Relaxed structures from a DFT study of C (Fd-3m); in tension along [221]

They can include metastable forms, forms that only their symmetry keeps from distorting, and reference structures, such as a clean host or a free molecule. Many lattices were held, and may come from another functional.

The crystal (C), relaxed in r2SCAN with its tensile strain held at 1% and its other strains free:
{"group": "C2/m", "cell": {"a": 4.359, "b": 2.516, "c": 2.539, "beta": 125.25}, "sites": [["C", "4i", 0.125, 0.5, 0.8749]]}

The crystal (C), relaxed in r2SCAN with its tensile strain held at 2.5% and its other strains free:
{"group": "C2/m", "cell": {"a": 4.36, "b": 2.515, "c": 2.573, "beta": 125.24}, "sites": [["C", "4i", 0.1249, 0.5, 0.875]]}

The crystal (C), relaxed in r2SCAN with its tensile strain held at 5% and its other strains free:
{"group": "C2/m", "cell": {"a": 4.363, "b": 2.513, "c": 2.629, "beta": 125.24}, "sites": [["C", "4i", 0.1251, 0.5, 0.8757]]}

The crystal (C), relaxed in r2SCAN with its tensile strain held at 7.5% and its other strains free:
{"group": "C2/m", "cell": {"a": 4.366, "b": 2.512, "c": 2.685, "beta": 125.21}, "sites": [["C", "4i", 0.1256, 0.5, 0.8774]]}

The crystal (C), relaxed in r2SCAN with its tensile strain held at 10% and its other strains free:
{"group": "C2/m", "cell": {"a": 4.368, "b": 2.51, "c": 2.74, "beta": 125.13}, "sites": [["C", "4i", 0.1263, 0.5, 0.8802]]}

The crystal (C), relaxed in r2SCAN with its tensile strain held at 12.5% and its other strains free:
{"group": "C2/m", "cell": {"a": 4.367, "b": 2.508, "c": 2.793, "beta": 124.96}, "sites": [["C", "4i", 0.1275, 0.5, 0.8844]]}

The crystal (C), relaxed in r2SCAN with its tensile strain held at 15% and its other strains free:
{"group": "C2/m", "cell": {"a": 4.354, "b": 2.504, "c": 2.839, "beta": 124.35}, "sites": [["C", "4i", 0.1303, 0.5, 0.8937]]}

The crystal (C), relaxed in r2SCAN with its tensile strain held at 14.37% and its other strains free:
{"group": "C2/m", "cell": {"a": 4.36, "b": 2.506, "c": 2.829, "beta": 124.61}, "sites": [["C", "4i", 0.1292, 0.5, 0.8901]]}

The crystal (C), relaxed in r2SCAN with its tensile strain held at 13.75% and its other strains free:
{"group": "C2/m", "cell": {"a": 4.362, "b": 2.506, "c": 2.817, "beta": 124.7}, "sites": [["C", "4i", 0.1287, 0.5, 0.8883]]}

The crystal (C), relaxed in PBEsol with its tensile strain held at 1% and its other strains free:
{"group": "C2/m", "cell": {"a": 4.353, "b": 2.513, "c": 2.536, "beta": 125.25}, "sites": [["C", "4i", 0.1249, 0.5, 0.8748]]}

The crystal (C), relaxed in PBEsol with its tensile strain held at 2.5% and its other strains free:
{"group": "C2/m", "cell": {"a": 4.354, "b": 2.512, "c": 2.57, "beta": 125.26}, "sites": [["C", "4i", 0.1248, 0.5, 0.8747]]}

The crystal (C), relaxed in PBEsol with its tensile strain held at 5% and its other strains free:
{"group": "C2/m", "cell": {"a": 4.356, "b": 2.51, "c": 2.626, "beta": 125.26}, "sites": [["C", "4i", 0.1248, 0.5, 0.8751]]}

The crystal (C), relaxed in PBEsol with its tensile strain held at 7.5% and its other strains free:
{"group": "C2/m", "cell": {"a": 4.359, "b": 2.509, "c": 2.683, "beta": 125.28}, "sites": [["C", "4i", 0.1251, 0.5, 0.8764]]}

The crystal (C), relaxed in PBEsol with its tensile strain held at 10% and its other strains free:
{"group": "C2/m", "cell": {"a": 4.361, "b": 2.507, "c": 2.738, "beta": 125.24}, "sites": [["C", "4i", 0.1257, 0.5, 0.8788]]}

The crystal (C), relaxed in PBEsol with its tensile strain held at 12.5% and its other strains free:
{"group": "C2/m", "cell": {"a": 4.361, "b": 2.506, "c": 2.793, "beta": 125.13}, "sites": [["C", "4i", 0.1267, 0.5, 0.8826]]}

The crystal (C), relaxed in PBEsol with its tensile strain held at 15% and its other strains free:
{"group": "C2/m", "cell": {"a": 4.354, "b": 2.503, "c": 2.843, "beta": 124.77}, "sites": [["C", "4i", 0.1287, 0.5, 0.8893]]}

The crystal (C), relaxed in PBEsol with its tensile strain held at 15.62% and its other strains free:
{"group": "C2/m", "cell": {"a": 4.349, "b": 2.502, "c": 2.853, "beta": 124.55}, "sites": [["C", "4i", 0.1296, 0.5, 0.8925]]}

The crystal (C), relaxed in PBEsol with its tensile strain held at 13.87% and its other strains free:
{"group": "C2/m", "cell": {"a": 4.356, "b": 2.504, "c": 2.819, "beta": 124.9}, "sites": [["C", "4i", 0.1278, 0.5, 0.8863]]}

The crystal (C), relaxed in RPBE with its tensile strain held at 1% and its other strains free:
{"group": "C2/m", "cell": {"a": 4.395, "b": 2.537, "c": 2.56, "beta": 125.25}, "sites": [["C", "4i", 0.1249, 0.5, 0.8749]]}

The crystal (C), relaxed in RPBE with its tensile strain held at 2.5% and its other strains free:
{"group": "C2/m", "cell": {"a": 4.396, "b": 2.536, "c": 2.594, "beta": 125.25}, "sites": [["C", "4i", 0.1249, 0.5, 0.8749]]}

The crystal (C), relaxed in RPBE with its tensile strain held at 5% and its other strains free:
{"group": "C2/m", "cell": {"a": 4.399, "b": 2.534, "c": 2.651, "beta": 125.24}, "sites": [["C", "4i", 0.1251, 0.5, 0.8757]]}

The crystal (C), relaxed in RPBE with its tensile strain held at 7.5% and its other strains free:
{"group": "C2/m", "cell": {"a": 4.402, "b": 2.533, "c": 2.707, "beta": 125.21}, "sites": [["C", "4i", 0.1256, 0.5, 0.8774]]}

The crystal (C), relaxed in RPBE with its tensile strain held at 10% and its other strains free:
{"group": "C2/m", "cell": {"a": 4.404, "b": 2.531, "c": 2.763, "beta": 125.12}, "sites": [["C", "4i", 0.1264, 0.5, 0.8803]]}

The crystal (C), relaxed in RPBE with its tensile strain held at 15% and its other strains free:
{"group": "C2/m", "cell": {"a": 4.387, "b": 2.524, "c": 2.861, "beta": 124.24}, "sites": [["C", "4i", 0.1307, 0.5, 0.895]]}

The crystal (C), relaxed in RPBE with its tensile strain held at 14.37% and its other strains free:
{"group": "C2/m", "cell": {"a": 4.395, "b": 2.526, "c": 2.852, "beta": 124.55}, "sites": [["C", "4i", 0.1293, 0.5, 0.8907]]}

The crystal (C), relaxed in RPBE with its tensile strain held at 13.75% and its other strains free:
{"group": "C2/m", "cell": {"a": 4.396, "b": 2.527, "c": 2.839, "beta": 124.64}, "sites": [["C", "4i", 0.1288, 0.5, 0.8888]]}

The crystal (C), relaxed in RPBE with its tensile strain held at 13.23% and its other strains free:
{"group": "C2/m", "cell": {"a": 4.4, "b": 2.528, "c": 2.83, "beta": 124.78}, "sites": [["C", "4i", 0.1283, 0.5, 0.887]]}

The crystal (C), relaxed in RPBE with its tensile strain held at 12.5% and its other strains free:
{"group": "C2/m", "cell": {"a": 4.402, "b": 2.529, "c": 2.815, "beta": 124.89}, "sites": [["C", "4i", 0.1277, 0.5, 0.8851]]}
